Relaxed surfaces of WAl (P4/nmm)

Miller indices refer to the conventional cell with roughly a = 3.1 Å, c = 6.0 Å. A slab's termination, or an adsorbate's site, needn't be the most stable one. Unless it was free, the lattice is the bulk crystal's, which may come from another functional.

A (001) slab (4 Al and 4 W atoms), relaxed in RPBE:
8
Lattice="3.2859 0 0 0 3.2859 0 0 0 25.0174" pbc="T T F"
Al 2.464 2.464 7.468
W 0.821 0.821 8.86
W 2.464 2.464 10.297
Al 0.821 0.821 11.774
Al 2.464 2.464 13.243
W 0.821 0.821 14.721
W 2.464 2.464 16.157
Al 0.821 0.821 17.55

A (001) slab with H added as an adsorbate (16 Al, 1 H and 16 W atoms), relaxed in RPBE with the first 16 atoms held:
33
Lattice="6.5718 0 0 0 6.5718 0 0 0 25.0174" pbc="T T F"
Al 2.464 2.464 6.218
Al 5.75 2.464 6.218
Al 2.464 5.75 6.218
Al 5.75 5.75 6.218
W 0.821 0.821 7.61
W 4.107 0.821 7.61
W 0.821 4.107 7.61
W 4.107 4.107 7.61
W 2.464 2.464 9.047
W 5.75 2.464 9.047
W 2.464 5.75 9.047
W 5.75 5.75 9.047
Al 0.821 0.821 10.524
Al 4.107 0.821 10.524
Al 0.821 4.107 10.524
Al 4.107 4.107 10.524
Al 2.464 2.464 12.021
Al 5.75 2.464 12
Al 2.464 5.75 12
Al 5.75 5.75 11.978
W 0.827 0.827 13.472
W 4.102 0.827 13.472
W 0.827 4.102 13.472
W 4.102 4.102 13.472
W 5.75 5.75 14.826
W 5.75 2.464 14.918
W 2.464 5.75 14.918
W 2.464 2.464 15.062
Al 0.776 0.776 16.295
Al 4.152 0.776 16.295
Al 0.776 4.152 16.295
Al 4.152 4.152 16.295
H 2.464 2.464 16.846

A (001) slab with H added as an adsorbate (16 Al, 1 H and 16 W atoms), relaxed in RPBE with the first 16 atoms held:
33
Lattice="6.5718 0 0 0 6.5718 0 0 0 25.0174" pbc="T T F"
Al 2.464 2.464 6.218
Al 5.75 2.464 6.218
Al 2.464 5.75 6.218
Al 5.75 5.75 6.218
W 0.821 0.821 7.61
W 4.107 0.821 7.61
W 0.821 4.107 7.61
W 4.107 4.107 7.61
W 2.464 2.464 9.047
W 5.75 2.464 9.047
W 2.464 5.75 9.047
W 5.75 5.75 9.047
Al 0.821 0.821 10.524
Al 4.107 0.821 10.524
Al 0.821 4.107 10.524
Al 4.107 4.107 10.524
Al 2.467 2.467 11.988
Al 5.748 2.467 11.988
Al 2.467 5.748 11.988
Al 5.748 5.748 11.988
W 0.821 0.821 13.486
W 4.107 0.821 13.461
W 0.821 4.107 13.461
W 4.107 4.107 13.459
W 2.454 2.454 14.876
W 5.761 2.454 14.876
W 2.454 5.761 14.876
W 5.761 5.761 14.876
Al 4.107 0.821 16.297
Al 0.821 4.107 16.297
Al 4.107 4.107 16.282
Al 0.821 0.821 16.589
H 0.821 0.821 18.197

A (001) slab with OH added as an adsorbate (16 Al, 1 H, 1 O and 16 W atoms), relaxed in RPBE with the first 16 atoms held:
34
Lattice="6.5718 0 0 0 6.5718 0 0 0 25.0174" pbc="T T F"
Al 2.464 2.464 6.218
Al 5.75 2.464 6.218
Al 2.464 5.75 6.218
Al 5.75 5.75 6.218
W 0.821 0.821 7.61
W 4.107 0.821 7.61
W 0.821 4.107 7.61
W 4.107 4.107 7.61
W 2.464 2.464 9.047
W 5.75 2.464 9.047
W 2.464 5.75 9.047
W 5.75 5.75 9.047
Al 0.821 0.821 10.524
Al 4.107 0.821 10.524
Al 0.821 4.107 10.524
Al 4.107 4.107 10.524
Al 2.468 2.467 11.989
Al 5.747 2.468 11.987
Al 2.468 5.747 11.987
Al 5.747 5.747 11.988
W 0.823 0.822 13.481
W 4.107 0.822 13.461
W 0.823 4.106 13.46
W 4.107 4.106 13.462
W 2.453 2.451 14.89
W 5.762 2.454 14.877
W 2.456 5.761 14.877
W 5.764 5.763 14.876
Al 4.115 0.816 16.29
Al 0.817 4.114 16.289
Al 4.112 4.111 16.284
Al 0.806 0.804 16.573
O 0.698 0.695 18.327
H 1.257 1.257 18.878

A (001) slab with OH added as an adsorbate (16 Al, 1 H, 1 O and 16 W atoms), relaxed in RPBE with the first 16 atoms held:
34
Lattice="6.5718 0 0 0 6.5718 0 0 0 25.0174" pbc="T T F"
Al 2.464 2.464 6.218
Al 5.75 2.464 6.218
Al 2.464 5.75 6.218
Al 5.75 5.75 6.218
W 0.821 0.821 7.61
W 4.107 0.821 7.61
W 0.821 4.107 7.61
W 4.107 4.107 7.61
W 2.464 2.464 9.047
W 5.75 2.464 9.047
W 2.464 5.75 9.047
W 5.75 5.75 9.047
Al 0.821 0.821 10.524
Al 4.107 0.821 10.524
Al 0.821 4.107 10.524
Al 4.107 4.107 10.524
Al 2.468 2.464 11.976
Al 5.746 2.464 11.975
Al 2.466 5.75 12
Al 5.75 5.75 11.999
W 0.825 0.81 13.476
W 4.104 0.798 13.464
W 0.825 4.119 13.476
W 4.104 4.131 13.464
W 2.484 2.464 14.816
W 5.744 2.464 14.805
W 5.793 5.75 14.948
W 2.424 5.75 14.967
Al 4.124 0.862 16.282
Al 4.124 4.067 16.282
Al 0.795 1.021 16.454
Al 0.795 3.908 16.454
O 0.823 2.464 17.864
H 1.574 2.464 18.487
